Relaxed structures from a DFT study of the aqueous equilibrium C10H14N2O8²⁻ ⇌ C10H13N2O8³⁻ + H⁺; ligand, in any protonation state: ethylenediaminetetraacetate

They can include metastable forms and fragments. Learned potentials proposed many of the starting structures.

A dissolved species (10 C, 13 H, 2 N and 8 O atoms, charge -3, singlet), relaxed in B3LYP-D4 in a continuum of water:
33
pbc="F F F"
O 1.327 4.002 -0.659
C 0.815 3.865 0.484
O 0.511 4.815 1.263
C 0.518 2.443 1.018
N 0.833 1.313 0.171
C 2.24 1.021 -0.016
C 2.733 -0.351 0.487
O 1.904 -1.173 0.978
O 3.969 -0.568 0.373
C -0.025 1.112 -0.981
C -0.18 -0.357 -1.355
N -0.563 -1.221 -0.184
C -1.707 -0.712 0.634
C -3.051 -0.488 -0.077
O -3.924 0.062 0.65
O -3.208 -0.86 -1.265
C -0.712 -2.644 -0.609
C -0.706 -3.669 0.537
O -1.021 -4.839 0.191
O -0.37 -3.299 1.689
H 1.057 2.342 1.975
H -0.554 2.417 1.275
H 2.856 1.772 0.502
H 2.53 1.089 -1.082
H -1.01 1.549 -0.762
H 0.346 1.623 -1.893
H -0.933 -0.475 -2.141
H 0.77 -0.769 -1.723
H -1.863 -1.434 1.444
H -1.385 0.225 1.101
H 0.14 -2.877 -1.263
H -1.631 -2.738 -1.198
H 0.294 -1.178 0.439

A dissolved species (10 C, 13 H, 2 N and 8 O atoms, charge -3, singlet), relaxed in B3LYP-D4 in a continuum of water:
33
pbc="F F F"
O -3.759 -0.05 -1.309
C -3.205 0.897 -1.917
O -3.716 1.585 -2.843
C -1.771 1.324 -1.558
N -1.062 0.572 -0.476
C -1.692 0.728 0.867
C -1.591 2.149 1.442
O -0.722 2.925 0.971
O -2.378 2.396 2.393
C -0.789 -0.855 -0.861
C 0.154 -1.548 0.121
N 1.316 -0.742 0.438
C 1.803 -0.793 1.797
C 2.533 -2.078 2.26
O 2.663 -3.038 1.455
O 2.954 -2.067 3.453
C 2.31 -0.594 -0.604
C 2.311 0.753 -1.355
O 1.411 1.604 -1.098
O 3.231 0.917 -2.202
H -1.149 1.243 -2.459
H -1.785 2.381 -1.264
H -1.168 0.069 1.569
H -2.735 0.402 0.805
H -0.339 -0.806 -1.862
H -1.741 -1.391 -0.935
H -0.377 -1.778 1.056
H 0.413 -2.525 -0.335
H 0.962 -0.637 2.493
H 2.494 0.049 1.97
H 2.201 -1.382 -1.372
H 3.325 -0.722 -0.195
H -0.1 1.013 -0.444

A dissolved species (10 C, 13 H, 2 N and 8 O atoms, charge -3, singlet), relaxed in B3LYP-D4 in a continuum of water:
33
pbc="F F F"
O -0.756 3.522 2.012
C -1.23 2.461 2.5
O -2.154 2.412 3.365
C -0.673 1.088 2.054
N 0.355 1.037 1.029
C 1.641 1.587 1.416
C 2.876 0.933 0.76
O 3.93 1.635 0.767
O 2.793 -0.238 0.309
C -0.07 1.416 -0.312
C -1.016 0.407 -0.945
N -0.413 -0.968 -1.064
C 0.599 -1.054 -2.157
C 1.521 -2.279 -2.033
O 2.288 -2.465 -3.014
O 1.461 -2.966 -0.984
C -1.477 -2.01 -1.193
C -1.994 -2.468 0.181
O -1.282 -2.201 1.181
O -3.072 -3.113 0.17
H -1.54 0.486 1.742
H -0.288 0.595 2.962
H 1.772 1.436 2.5
H 1.714 2.678 1.248
H -0.59 2.393 -0.339
H 0.826 1.532 -0.939
H -1.929 0.299 -0.348
H -1.307 0.723 -1.955
H 0.062 -1.065 -3.115
H 1.225 -0.154 -2.123
H -1.051 -2.888 -1.696
H -2.285 -1.61 -1.818
H 0.063 -1.161 -0.162

A dissolved species (10 C, 13 H, 2 N and 8 O atoms, charge -3, singlet), relaxed in B3LYP-D4 in a continuum of water:
33
pbc="F F F"
O -1.474 -3.665 1.167
C -1.028 -2.516 0.905
O 0.2 -2.209 0.892
C -2.083 -1.432 0.617
N -1.548 -0.164 0.169
C -2.382 0.983 0.461
C -2.511 1.369 1.948
O -3.464 2.156 2.222
O -1.673 0.935 2.781
C -1.036 -0.181 -1.197
C 0.283 0.569 -1.315
N 1.289 0.014 -0.333
C 2.613 -0.318 -0.935
C 2.589 -1.473 -1.948
O 1.549 -2.165 -2.062
O 3.67 -1.638 -2.576
C 1.426 0.851 0.902
C 2.03 2.255 0.746
O 2.328 2.694 -0.392
O 2.166 2.872 1.838
H -2.619 -1.282 1.567
H -2.826 -1.863 -0.088
H -1.945 1.87 -0.028
H -3.407 0.88 0.046
H -0.881 -1.222 -1.509
H -1.751 0.258 -1.92
H 0.158 1.637 -1.103
H 0.692 0.474 -2.328
H 3.021 0.584 -1.402
H 3.283 -0.609 -0.112
H 2.041 0.279 1.611
H 0.42 0.94 1.33
H 0.871 -0.883 0.044

A dissolved species (10 C, 13 H, 2 N and 8 O atoms, charge -3, singlet), relaxed in B3LYP-D4 in a continuum of water:
33
pbc="F F F"
O -1.776 1.715 -1.951
C -0.861 1.2 -2.639
O -0.493 1.564 -3.787
C -0.048 0.046 -2.031
N -0.723 -0.621 -0.88
C -1.951 -1.381 -1.272
C -1.784 -2.601 -2.196
O -2.874 -3.172 -2.473
O -0.647 -2.943 -2.601
C 0.199 -1.434 -0.015
C 1.317 -0.588 0.589
N 0.827 0.649 1.166
C 0.087 0.539 2.404
C -1.448 0.644 2.291
O -1.976 0.759 1.148
O -2.089 0.606 3.377
C 1.656 1.822 1.006
C 2.959 1.909 1.838
O 3.64 2.964 1.68
O 3.268 0.954 2.6
H 0.189 -0.71 -2.785
H 0.892 0.481 -1.672
H -2.429 -1.713 -0.341
H -2.632 -0.669 -1.755
H -0.438 -1.857 0.774
H 0.609 -2.259 -0.608
H 1.833 -1.235 1.326
H 2.063 -0.344 -0.18
H 0.301 -0.419 2.913
H 0.399 1.323 3.113
H 1.947 1.923 -0.053
H 1.064 2.722 1.24
H -1.082 0.129 -0.227

A dissolved species (10 C, 13 H, 2 N and 8 O atoms, charge -3, singlet), relaxed in B3LYP-D4 in a continuum of water:
33
pbc="F F F"
O 3.326 -1.077 2.239
C 2.819 -1.107 1.084
O 3.033 -1.977 0.205
C 1.852 0.055 0.805
N 1.251 0.145 -0.563
C 2.283 0.387 -1.613
C 1.73 0.889 -2.955
O 0.522 1.22 -3.034
O 2.584 0.946 -3.881
C 0.306 -0.992 -0.872
C -1.145 -0.558 -0.684
N -1.38 0.026 0.627
C -2.139 1.254 0.658
C -1.39 2.513 0.177
O -2.075 3.569 0.111
O -0.157 2.442 -0.105
C -1.587 -0.912 1.706
C -2.924 -1.69 1.76
O -3.009 -2.563 2.673
O -3.835 -1.419 0.933
H 1.016 -0.005 1.511
H 2.377 1.002 0.989
H 2.971 1.153 -1.226
H 2.853 -0.536 -1.764
H 0.562 -1.829 -0.214
H 0.474 -1.318 -1.905
H -1.399 0.184 -1.452
H -1.782 -1.442 -0.876
H -3.086 1.206 0.083
H -2.433 1.462 1.7
H -0.78 -1.664 1.7
H -1.49 -0.384 2.671
H 0.653 1.021 -0.489

A dissolved species with 12 outer waters (10 C, 37 H, 2 N and 20 O atoms, charge -3, singlet), relaxed in B3LYP-D4 in a continuum of water:
69
pbc="F F F"
O -0.937 3.767 1.676
C -1.474 2.666 1.963
O -2.539 2.537 2.644
C -0.814 1.353 1.503
N 0.235 1.423 0.505
C 1.498 1.989 0.939
C 2.73 1.357 0.272
O 3.731 2.121 0.091
O 2.722 0.137 -0.018
C -0.187 1.86 -0.819
C -1.047 0.824 -1.526
N -0.337 -0.499 -1.676
C 0.68 -0.471 -2.769
C 1.691 -1.619 -2.685
O 2.517 -1.666 -3.635
O 1.631 -2.39 -1.696
C -1.322 -1.609 -1.849
C -1.936 -2.038 -0.515
O -1.254 -1.858 0.525
O -3.078 -2.567 -0.576
H -1.62 0.692 1.154
H -0.413 0.87 2.409
H 1.617 1.801 2.018
H 1.553 3.083 0.801
H -0.773 2.799 -0.797
H 0.709 2.074 -1.417
H -1.967 0.628 -0.963
H -1.329 1.16 -2.532
H 0.147 -0.495 -3.729
H 1.233 0.474 -2.705
H -0.802 -2.479 -2.269
H -2.091 -1.28 -2.558
H 0.16 -0.666 -0.783
O 4.469 -3.524 -3.889
H 4.226 -4.074 -4.649
H 3.739 -2.852 -3.813
O -4.355 -3.675 1.57
H -3.894 -3.284 0.783
H -5.242 -3.287 1.553
O 1.352 -1.628 1.598
H 0.459 -1.73 1.216
H 1.787 -0.966 1.009
O -3.755 4.729 3.744
H -3.161 5.431 3.407
H -3.343 3.913 3.362
O -2.535 -2.022 2.944
H -3.242 -2.653 2.687
H -2.012 -1.953 2.108
O -4.869 -0.336 0.051
H -4.319 -1.104 -0.19
H -4.574 -0.097 0.963
O 3.414 -4.42 -1.449
H 2.757 -3.677 -1.49
H 3.921 -4.288 -2.28
O -1.733 6.228 2.43
H -1.436 5.314 2.167
H -1.027 6.565 3.001
O 5.925 0.994 -1.033
H 5.117 1.399 -0.617
H 6.556 1.724 -1.108
O 3.839 4.752 0.728
H 4.775 4.969 0.614
H 3.775 3.786 0.505
O -4.063 0.283 2.626
H -3.486 -0.495 2.809
H -3.46 1.069 2.636
O 1.954 -6.731 -1.624
H 1.041 -6.449 -1.779
H 2.471 -5.886 -1.573

A dissolved species with 12 outer waters (10 C, 37 H, 2 N and 20 O atoms, charge -3, singlet), relaxed in B3LYP-D4 in a continuum of water:
69
pbc="F F F"
O -1.417 4.028 0.179
C -1.745 3.121 0.981
O -2.564 3.268 1.947
C -1.156 1.708 0.838
N -0.108 1.492 -0.135
C 1.137 2.197 0.111
C 2.392 1.358 -0.172
O 3.38 1.937 -0.697
O 2.382 0.141 0.179
C -0.51 1.449 -1.533
C -1.27 0.177 -1.883
N -0.498 -1.071 -1.538
C 0.644 -1.298 -2.474
C 1.67 -2.32 -1.971
O 2.677 -2.464 -2.722
O 1.458 -2.918 -0.894
C -1.415 -2.248 -1.447
C -2.093 -2.343 -0.078
O -1.621 -1.686 0.877
O -3.082 -3.127 -0.014
H -2.004 1.037 0.632
H -0.788 1.413 1.831
H 1.192 2.453 1.182
H 1.216 3.146 -0.448
H -1.161 2.296 -1.824
H 0.392 1.531 -2.155
H -2.214 0.122 -1.329
H -1.498 0.134 -2.956
H 0.231 -1.619 -3.44
H 1.16 -0.344 -2.623
H -0.833 -3.164 -1.595
H -2.157 -2.172 -2.252
H -0.11 -0.91 -0.592
O 2.333 -3.236 1.715
H 2.13 -3.293 0.757
H 1.763 -2.483 1.998
O 3.521 -0.332 -4.315
H 4.121 0.082 -3.655
H 3.158 -1.105 -3.826
O -2.504 6.536 0.419
H -2.093 5.642 0.304
H -3.051 6.405 1.221
O 5.155 -2.143 -1.468
H 4.924 -1.972 -0.522
H 4.294 -2.357 -1.893
O -0.008 0.566 4.287
H -0.935 0.845 4.121
H 0.26 0.065 3.483
O 5.184 0.559 -2.228
H 5.239 -0.375 -1.918
H 4.554 1.004 -1.609
O -2.677 1.424 3.913
H -3.209 0.682 3.588
H -2.658 2.073 3.158
O -4.226 -3.438 2.448
H -3.785 -3.3 1.571
H -3.677 -2.945 3.074
O 4.399 -1.425 1.077
H 3.75 -0.763 0.725
H 3.811 -2.141 1.406
O 0.773 -0.954 2.068
H -0.069 -1.216 1.637
H 1.275 -0.47 1.361
O -3.879 5.502 2.68
H -3.375 4.684 2.415
H -3.5 5.764 3.532
O -4.031 -4.53 -2.158
H -3.688 -4.009 -1.39
H -4.968 -4.67 -1.96

A dissolved species with 12 outer waters (10 C, 37 H, 2 N and 20 O atoms, charge -3, singlet), relaxed in B3LYP-D4 in a continuum of water:
69
pbc="F F F"
O -0.481 3.851 1.561
C -1.015 2.832 2.058
O -1.896 2.856 2.979
C -0.614 1.428 1.571
N 0.344 1.321 0.488
C 1.693 1.756 0.807
C 2.788 1.006 0.035
O 3.758 1.69 -0.404
O 2.692 -0.246 -0.085
C -0.124 1.758 -0.822
C -1.152 0.809 -1.418
N -0.635 -0.603 -1.514
C 0.352 -0.774 -2.62
C 1.192 -2.046 -2.481
O 2.047 -2.218 -3.397
O 1.001 -2.786 -1.49
C -1.761 -1.583 -1.589
C -2.251 -1.984 -0.195
O -1.503 -1.731 0.781
O -3.363 -2.572 -0.148
H -1.546 0.909 1.301
H -0.224 0.886 2.447
H 1.883 1.547 1.873
H 1.844 2.839 0.661
H -0.588 2.763 -0.804
H 0.744 1.836 -1.492
H -2.055 0.771 -0.798
H -1.445 1.124 -2.428
H -0.196 -0.775 -3.572
H 1.033 0.085 -2.615
H -1.413 -2.493 -2.093
H -2.571 -1.145 -2.186
H -0.148 -0.785 -0.618
O 3.345 -4.566 -3.905
H 4.287 -4.34 -3.934
H 2.884 -3.707 -3.721
O -1.275 6.354 2.352
H -1.93 6.116 3.041
H -0.965 5.464 2.048
O -4.372 -3.204 2.365
H -3.704 -2.741 2.917
H -4.048 -3.02 1.452
O 2.385 -5.162 -1.289
H 1.883 -4.312 -1.309
H 2.832 -5.155 -2.161
O 5.613 0.636 -2.142
H 5.316 -0.3 -2.12
H 4.979 1.058 -1.512
O 1.212 -1.746 1.703
H 0.293 -1.76 1.379
H 1.687 -1.173 1.055
O 3.834 4.402 -0.529
H 4.687 4.578 -0.951
H 3.788 3.414 -0.461
O -4.851 -3.108 -2.382
H -4.314 -2.896 -1.578
H -5.771 -3.034 -2.088
O -3.164 0.763 4.059
H -2.673 1.509 3.616
H -4.077 0.843 3.744
O -2.961 5.008 4.207
H -2.578 4.219 3.736
H -3.903 5.002 3.978
O -2.204 -1.76 3.453
H -1.935 -1.741 2.505
H -2.525 -0.847 3.646
O 4.336 -1.813 -1.615
H 3.721 -2.065 -2.329
H 3.777 -1.244 -1.025
